Relaxed structures from a DFT study of the Σ3 (110) twist grain boundary in rock-salt TiC

They can include metastable forms and reference structures, such as a clean host or a free molecule. Learned potentials proposed many of the starting structures, and made any amorphous part.

One form of the boundary (56 C and 56 Ti atoms), relaxed in r2SCAN:
112
Lattice="5.3002 0 -0.0005 0 7.4956 0.0006 1.767 2.0661 28.8653" pbc="T T T"
Ti 4.856 1.252 0.77
C 3.092 2.497 0.769
Ti 1.329 3.743 0.759
C 4.856 4.998 0.761
Ti 3.089 6.245 0.754
C 1.324 7.495 0.769
Ti 0.422 6.252 2.229
Ti 2.202 1.255 2.267
C 0.442 2.503 2.321
Ti 3.991 3.729 2.266
C 2.205 4.988 2.303
C 3.982 7.505 2.306
Ti 3.046 6.238 3.75
Ti 4.845 1.228 3.831
Ti 1.368 3.758 3.789
C 4.863 4.976 3.81
C 1.317 7.51 3.846
C 3.093 2.502 3.874
Ti 2.223 1.22 5.226
Ti 0.364 6.158 5.18
Ti 3.981 3.822 5.287
C 2.175 5.062 5.318
C 4.035 7.532 5.437
C 0.443 2.456 5.729
Ti 3.094 6.312 6.705
C 0.947 1.88 6.987
Ti 1.439 4.066 7.016
C 4.764 5.057 7.022
C 2.114 0.975 7.41
Ti 4.089 1.967 7.418
C 3.596 4.154 7.447
Ti 5.745 7.215 7.727
C 3.095 3.575 8.705
C 1.385 5.995 8.995
C 4.825 0.97 9.116
Ti 1.331 2.21 9.146
Ti 4.874 4.811 9.206
Ti 3.014 7.37 9.253
C 2.213 1.056 10.623
Ti 4.018 2.274 10.641
C 5.745 3.53 10.558
Ti 2.195 4.805 10.604
C 3.967 6.018 10.586
Ti 5.696 7.289 10.684
C 4.855 1.044 12.13
C 3.092 3.529 12.112
C 1.332 6.022 12.126
Ti 1.342 2.303 12.166
Ti 4.853 4.776 12.167
Ti 3.071 7.275 12.203
C 2.205 1.033 13.669
Ti 3.978 2.29 13.667
C 5.742 3.537 13.665
Ti 2.204 4.781 13.668
C 3.972 6.029 13.665
Ti 5.738 7.28 13.681
Ti 1.327 2.284 15.185
C 3.093 3.534 15.2
Ti 4.861 4.783 15.197
C 1.323 6.027 15.2
Ti 3.086 7.274 15.198
C 4.859 8.531 15.196
Ti 3.994 2.289 16.662
C 5.733 3.542 16.739
Ti 2.212 4.787 16.698
Ti 5.723 7.26 16.699
C 2.21 8.52 16.735
C 3.972 6.035 16.753
Ti 1.369 2.274 18.181
Ti 3.047 7.289 18.225
C 4.852 8.508 18.242
C 3.098 3.546 18.279
Ti 4.87 4.759 18.262
C 1.32 6.033 18.307
Ti 4.05 2.194 19.612
Ti 2.191 4.752 19.659
Ti 5.734 7.354 19.719
C 2.239 8.594 19.749
C 5.679 3.568 19.871
C 3.97 5.989 20.161
Ti 1.32 2.349 21.138
C 3.469 5.41 21.419
Ti 2.975 7.597 21.448
C 4.95 8.588 21.455
C 2.301 4.506 21.843
Ti 5.626 5.498 21.849
C 6.118 7.684 21.879
Ti 3.97 3.252 22.16
C 6.622 7.108 23.136
C 3.03 2.032 23.428
C 4.89 4.502 23.547
Ti 3.084 5.742 23.578
Ti 4.841 8.344 23.639
Ti 6.701 3.406 23.686
C 5.748 2.054 25.019
C 3.971 7.062 24.991
Ti 2.219 8.336 25.034
Ti 4.019 3.326 25.115
C 2.202 4.588 25.055
Ti 5.697 5.806 25.076
C 6.623 7.061 26.544
C 3.083 2.059 26.56
Ti 6.643 3.312 26.636
C 4.859 4.576 26.563
Ti 3.073 5.835 26.6
Ti 4.862 8.309 26.599
C 5.741 2.069 28.096
Ti 3.976 3.319 28.112
C 2.209 4.566 28.104
Ti 5.736 5.82 28.107
C 3.973 7.066 28.097
Ti 2.209 8.312 28.096

One form of the boundary (53 C and 53 Ti atoms), relaxed in r2SCAN:
106
Lattice="5.3002 0 -0.0001 0 7.4956 0.0003 0.8833 1.672 27.6666" pbc="T T T"
Ti 0 0 0
C 0 3.748 0
Ti 3.526 5.004 0.008
C 1.766 6.245 0.003
Ti 4.433 2.49 1.512
C 2.65 3.743 1.539
Ti 0.89 5.003 1.477
C 4.416 6.254 1.53
Ti 2.63 7.507 1.526
C 0.887 1.254 1.552
Ti 1.823 2.522 2.972
Ti 3.55 5.029 3.023
Ti 5.251 7.477 3.005
C 3.498 1.232 3.149
C 5.314 3.705 3.057
C 1.782 6.26 3.074
Ti 0.883 4.929 4.435
Ti 4.439 2.535 4.51
C 4.454 6.302 4.564
Ti 2.527 7.422 4.634
C 2.685 3.726 4.653
C 0.592 1.004 5.104
C 0.233 7.036 5.288
Ti 3.682 4.943 6.006
Ti 1.755 2.62 6.131
C 5.427 3.915 6.164
Ti 4.406 0.717 6.936
C 2.777 6.918 6.908
Ti 1.033 5.889 7.062
C 2.881 3.795 7.781
C 3.242 2.333 7.964
Ti 5.178 3.41 8.435
C 5.335 7.105 8.416
C 1.804 4.529 8.507
Ti 1.79 0.799 8.557
Ti 3.534 5.902 8.634
C 0.848 2.102 9.919
C 4.433 4.571 9.994
Ti 0.902 5.802 10.049
C 2.664 7.127 10.011
Ti 4.475 0.811 10.098
Ti 2.6 3.355 10.063
C 3.535 2.079 11.517
Ti 5.281 3.322 11.545
C 1.767 4.576 11.537
C 5.3 7.089 11.528
Ti 1.783 0.844 11.562
Ti 3.543 5.828 11.597
Ti 4.424 0.839 13.086
C 0.883 2.087 13.067
Ti 2.643 3.332 13.071
C 4.418 4.588 13.062
Ti 0.886 5.833 13.081
C 2.648 7.082 13.066
C 3.535 2.086 14.601
Ti 5.297 3.336 14.585
C 1.765 4.581 14.604
Ti 3.541 5.837 14.595
C 5.3 7.082 14.6
Ti 1.759 8.33 14.58
C 0.883 2.08 16.139
Ti 2.64 3.341 16.069
C 4.416 4.592 16.129
Ti 0.902 5.847 16.121
C 2.648 7.09 16.149
Ti 4.4 8.325 16.104
Ti 5.281 3.366 17.617
Ti 3.583 5.814 17.603
Ti 1.708 8.357 17.569
C 3.519 2.042 17.656
C 1.75 4.597 17.672
C 5.335 7.066 17.747
Ti 2.649 3.266 19.032
Ti 4.393 8.369 19.109
C 4.379 4.639 19.159
Ti 1.005 5.759 19.231
C 0.848 2.064 19.25
C 2.941 6.836 19.703
C 3.302 5.373 19.885
Ti 5.15 3.28 20.604
Ti 1.777 8.452 20.73
C 3.406 2.251 20.759
C 0.756 5.254 21.502
Ti 4.428 6.548 21.535
Ti 2.501 4.225 21.661
C 5.95 2.133 22.379
C 5.591 8.164 22.562
Ti 3.656 1.746 23.033
C 3.498 5.443 23.014
C 1.729 2.866 23.103
Ti 5.3 4.239 23.232
Ti 1.744 6.634 23.156
C 2.685 7.936 24.517
C 4.401 2.909 24.592
Ti 2.633 4.139 24.644
C 0.869 5.464 24.609
Ti 0.932 1.692 24.662
Ti 4.36 6.647 24.695
Ti 3.553 1.661 26.14
C 1.767 2.914 26.136
C 3.533 5.426 26.127
C 5.296 7.915 26.115
Ti 5.293 4.165 26.19
Ti 1.75 6.679 26.155
C 4.417 2.923 27.664
Ti 2.657 4.165 27.659

One form of the boundary (106 C and 106 Ti atoms), relaxed in r2SCAN:
212
Lattice="5.3002 7.4956 0.0003 -5.3002 7.4956 0.0004 0.629 1.8396 27.5913" pbc="T T T"
Ti 0 0 0
Ti 3.523 5.002 0.006
C -3.529 6.245 0.006
Ti 0 7.496 0
C -1.759 8.742 0.002
Ti 1.77 9.986 0.004
C 0.001 11.238 0.005
Ti -0.869 2.489 1.497
Ti 0.874 5.007 1.47
Ti -2.653 7.501 1.539
Ti 2.623 7.51 1.495
C -4.409 8.754 1.548
Ti -0.858 9.973 1.527
C -2.652 11.236 1.539
C 2.647 11.238 1.542
Ti 0.886 12.496 1.475
C -0.884 13.747 1.517
C -0.877 6.256 1.553
C 0.883 8.745 1.56
C 0.01 3.715 3.044
Ti -1.793 5.009 3.004
Ti -3.471 10.011 2.971
Ti 1.814 10.017 3.008
Ti -1.757 12.517 2.999
Ti -0.033 14.978 2.976
C -3.519 6.264 3.069
C 1.766 6.265 3.095
Ti -0.043 7.46 3.085
C 3.516 8.745 3.105
C 0.008 11.204 3.068
C -1.787 8.73 3.161
Ti 0.847 4.903 4.417
Ti 0.862 12.457 4.427
Ti -0.875 2.566 4.499
Ti 2.632 7.474 4.488
Ti -0.84 10.045 4.54
C -0.863 13.813 4.528
Ti -2.723 7.426 4.624
C -2.63 11.214 4.643
C 2.673 11.258 4.625
C -0.84 6.254 4.66
C 0.58 1.016 5.09
C 0.785 8.632 5.057
C 0.194 14.563 5.264
Ti -1.653 4.984 5.986
Ti -1.705 12.469 5.964
Ti 1.706 2.627 6.12
C 0.063 3.872 6.145
Ti 1.756 10.235 6.177
C 0.057 11.456 6.166
C 1.302 8.04 6.305
C 2.503 7.157 6.732
C -2.594 6.979 6.884
Ti -0.898 8.201 6.869
Ti 4.35 8.353 6.897
Ti 0.835 5.924 7.006
Ti 0.95 13.459 7.031
C -2.491 11.334 7.741
C 2.794 11.382 7.791
C -2.144 9.865 7.961
C 3.172 9.913 8.012
C -0.1 14.684 8.35
Ti -0.236 3.47 8.42
C 1.707 4.612 8.408
Ti -0.242 10.997 8.417
C -0.124 7.13 8.473
Ti -3.615 8.37 8.526
Ti 1.634 8.381 8.507
C 1.688 12.102 8.491
Ti -1.878 5.971 8.619
Ti 3.379 6.008 8.567
C 0.735 2.183 9.887
C 0.718 9.687 9.881
C -1.002 12.171 9.938
C -0.984 4.649 9.983
Ti 0.765 5.894 10.013
C -2.767 7.204 9.988
C 2.542 7.203 9.964
Ti 4.338 8.402 10.045
Ti -2.823 10.934 10.025
Ti 2.48 10.924 10.038
Ti 0.777 13.386 10.013
Ti -0.957 8.386 10.054
Ti -0.14 3.408 11.513
C 1.645 4.656 11.5
Ti 3.411 5.917 11.546
C -0.125 7.17 11.497
Ti -3.647 8.421 11.525
Ti 1.654 8.421 11.524
C -1.896 9.665 11.479
C 3.408 9.653 11.484
Ti -0.147 10.903 11.508
C 1.637 12.159 11.506
C -0.131 14.672 11.482
Ti -1.888 5.907 11.571
C 0.758 2.169 13.033
C -1.005 4.669 13.03
Ti 0.76 5.917 13.045
C -2.778 7.168 13.031
C 2.521 7.167 13.026
Ti -1.004 8.417 13.047
Ti 4.297 8.418 13.045
C 0.755 9.667 13.024
Ti -2.782 10.911 13.035
Ti 2.516 10.91 13.034
C -1.01 12.169 13.021
Ti 0.753 13.412 13.041
Ti -3.668 8.414 14.546
Ti 1.632 8.415 14.545
Ti -0.132 10.915 14.547
Ti -0.124 3.42 14.55
C 1.639 4.663 14.571
Ti -1.887 5.922 14.557
Ti 3.411 5.921 14.556
C -0.126 7.165 14.567
C -1.892 9.665 14.565
C 3.406 9.664 14.561
C 1.634 12.163 14.562
C -0.129 14.663 14.559
Ti -2.782 10.915 16.046
Ti 2.516 10.925 16.02
C 0.76 2.16 16.109
C -1.008 4.673 16.085
Ti 0.775 5.929 16.083
C -2.779 7.179 16.108
C 2.524 7.167 16.112
Ti -1.025 8.411 16.068
Ti 4.276 8.411 16.067
C 0.754 9.662 16.095
C -1.016 12.176 16.091
Ti 0.769 13.424 16.078
Ti -3.709 8.43 17.546
Ti 1.586 8.446 17.537
Ti -0.149 3.446 17.578
Ti -1.851 5.908 17.554
Ti 3.452 5.898 17.566
C -1.913 9.629 17.627
C 3.396 9.628 17.604
Ti -0.136 10.938 17.578
C 1.613 12.183 17.608
C 1.631 4.661 17.653
C -0.089 7.145 17.711
C -0.106 14.649 17.704
Ti -2.75 10.824 19.024
Ti 2.507 10.861 18.972
C -1.06 4.73 19.1
Ti -1.005 8.451 19.084
Ti 4.243 8.461 19.065
C 0.752 9.702 19.118
C 0.729 2.148 19.242
Ti 0.87 5.835 19.174
C -1.078 12.22 19.183
Ti 0.865 13.362 19.172
C -2.543 6.919 19.579
C 2.773 6.967 19.63
C -2.165 5.45 19.8
C 3.12 5.498 19.85
Ti -0.322 3.373 20.56
Ti -0.206 10.908 20.586
Ti -3.721 8.479 20.694
Ti 1.527 8.631 20.722
C 3.223 9.853 20.708
C -1.874 9.675 20.859
C -0.673 8.792 21.286
C 0.571 5.376 21.425
Ti -1.128 6.597 21.414
C 0.565 12.96 21.446
Ti -1.077 14.205 21.471
Ti 2.334 4.363 21.627
Ti 2.282 11.848 21.605
C 0.435 2.269 22.327
C -0.156 8.199 22.534
C 0.048 15.816 22.501
C 3.259 5.618 22.948
C 1.469 10.578 22.931
C -2.045 5.574 22.966
Ti 3.352 9.406 22.967
C 1.492 3.019 23.063
Ti 1.469 6.787 23.051
Ti -2.003 9.358 23.103
Ti 1.504 14.266 23.093
Ti -0.233 4.375 23.164
Ti -0.218 11.929 23.175
C 2.416 8.102 24.43
C 0.62 5.628 24.523
C -2.887 8.087 24.486
Ti 0.672 9.372 24.506
C -1.138 10.567 24.496
C 4.148 10.568 24.522
C 0.619 13.117 24.547
Ti 0.661 1.854 24.615
Ti 2.386 4.315 24.592
Ti -1.185 6.815 24.583
Ti 4.099 6.821 24.62
Ti 2.422 11.823 24.587
C -2.019 5.594 26.049
C -0.255 8.087 26.032
C 5.038 8.078 26.043
C 1.506 10.576 26.038
C 1.513 3.085 26.074
Ti -0.257 4.336 26.116
C 3.281 5.596 26.052
Ti 1.487 6.859 26.065
Ti -1.994 9.322 26.096
Ti 3.282 9.331 26.053
Ti -0.245 11.825 26.122
Ti 1.498 14.343 26.094
C 0.628 5.594 27.586
Ti -1.141 6.846 27.587
C 2.388 8.09 27.589
C 4.158 10.587 27.585
Ti -2.894 11.83 27.585

One form of the boundary (54 C and 54 Ti atoms), relaxed in r2SCAN:
108
Lattice="5.3002 0 -0.0004 0 7.4956 -0.0007 -2.3702 -2.5513 28.0436" pbc="T T T"
C 1.327 -0.003 0.765
Ti 4.864 1.244 0.752
C 3.088 2.493 0.76
Ti 1.326 3.749 0.757
C 4.859 5.005 0.766
Ti 3.086 6.251 0.771
Ti 2.214 1.242 2.236
Ti 3.974 3.756 2.219
C 3.983 -0.003 2.347
C 0.442 2.488 2.305
C 2.2 5.01 2.316
Ti 0.437 6.244 2.266
Ti 4.908 1.224 3.762
C 3.117 2.471 3.766
Ti 1.278 3.78 3.753
C 4.85 5.02 3.84
Ti 3.088 6.224 3.845
C 1.317 -0.005 3.921
Ti 3.864 3.723 5.09
Ti 2.34 1.292 5.184
Ti 0.406 6.232 5.309
C 2.104 4.875 5.524
C 3.988 -0.002 5.585
C 0.52 2.756 5.675
C 1.743 3.52 6.174
C 4.589 -0.074 6.936
C 2.786 2.718 6.92
Ti 2.92 6.205 7.083
Ti 0.897 1.217 7.322
Ti -0.585 3.689 7.41
C 1.909 -0.065 8.561
C 3.684 4.98 8.625
Ti 3.605 1.206 8.682
C 0.145 2.441 8.726
Ti 0.085 6.28 8.73
Ti 1.98 3.684 8.791
C -0.758 -0.026 10.146
C 2.789 2.468 10.182
C 1.026 4.979 10.157
Ti 2.763 6.214 10.208
Ti 1.017 1.216 10.273
Ti -0.721 3.733 10.281
C 1.906 -0.031 11.722
C 0.14 2.464 11.727
C 3.671 4.975 11.728
Ti 0.132 6.219 11.75
Ti 3.665 1.214 11.753
Ti 1.917 3.726 11.767
C -0.746 -0.028 13.249
Ti 1.02 1.218 13.269
C 2.79 2.469 13.253
Ti -0.742 3.724 13.27
C 1.023 4.972 13.251
Ti 2.788 6.218 13.259
Ti 0.14 -1.276 14.785
C 1.905 -0.03 14.792
Ti 3.669 1.218 14.773
C 0.138 2.473 14.79
Ti 1.908 3.724 14.774
C 3.674 4.97 14.794
Ti 2.795 -1.277 16.293
C -0.743 -0.033 16.315
Ti 1.011 1.216 16.276
C 2.788 2.477 16.316
Ti -0.737 3.727 16.29
C 1.022 4.973 16.321
Ti 0.165 -1.272 17.835
Ti 3.649 1.209 17.762
Ti 1.911 3.726 17.771
C 1.902 -0.038 17.886
C 0.139 2.474 17.861
C 3.686 4.968 17.897
Ti 2.843 -1.338 19.313
Ti 0.948 1.258 19.252
C 2.783 2.501 19.318
C -0.756 -0.038 19.418
Ti -0.677 3.736 19.361
C 1.019 5.007 19.482
Ti 3.513 1.253 20.633
Ti 2.031 3.725 20.721
Ti 0.007 -1.263 20.96
C 0.142 2.224 21.124
C -1.661 5.016 21.107
C 1.185 1.422 21.869
C 2.408 2.185 22.368
C 0.824 0.067 22.519
C -1.06 4.944 22.458
Ti 2.522 -1.29 22.734
Ti 0.587 3.65 22.859
Ti -0.936 1.218 22.954
C 1.611 4.947 24.122
Ti -0.16 -1.282 24.198
C -1.922 -0.078 24.203
Ti 1.65 1.162 24.29
C -0.189 2.471 24.277
Ti -1.98 3.718 24.281
C 0.728 -0.068 25.727
C 2.485 2.454 25.738
C -1.055 4.944 25.696
Ti 2.491 -1.303 25.777
Ti -1.046 1.186 25.824
Ti 0.714 3.7 25.807
Ti -0.158 -1.309 27.272
C -1.931 -0.063 27.277
Ti 1.602 1.192 27.286
C -0.16 2.449 27.284
Ti -1.936 3.698 27.292
C 1.601 4.944 27.278

The cleaved cell (10 C and 10 Ti atoms), relaxed in r2SCAN:
20
Lattice="3.5334 -2.4985 0 1.7667 2.4985 0 0 0 28.3003" pbc="T T F"
C 4.415 -1.246 7.279
Ti 2.649 0.003 7.414
C 1.765 -1.246 8.741
Ti 3.532 -2.495 8.767
C 4.415 -1.246 10.33
Ti 2.649 0.003 10.379
C 1.765 -1.246 11.842
Ti 3.532 -2.495 11.856
C 4.415 -1.246 13.391
Ti 2.649 0.003 13.401
Ti 3.532 -2.495 14.9
C 1.765 -1.246 14.909
Ti 2.649 0.003 16.444
C 4.415 -1.246 16.458
Ti 3.532 -2.495 17.921
C 1.765 -1.246 17.97
Ti 2.649 0.003 19.533
C 4.415 -1.246 19.56
Ti 3.532 -2.495 20.886
C 1.765 -1.246 21.021
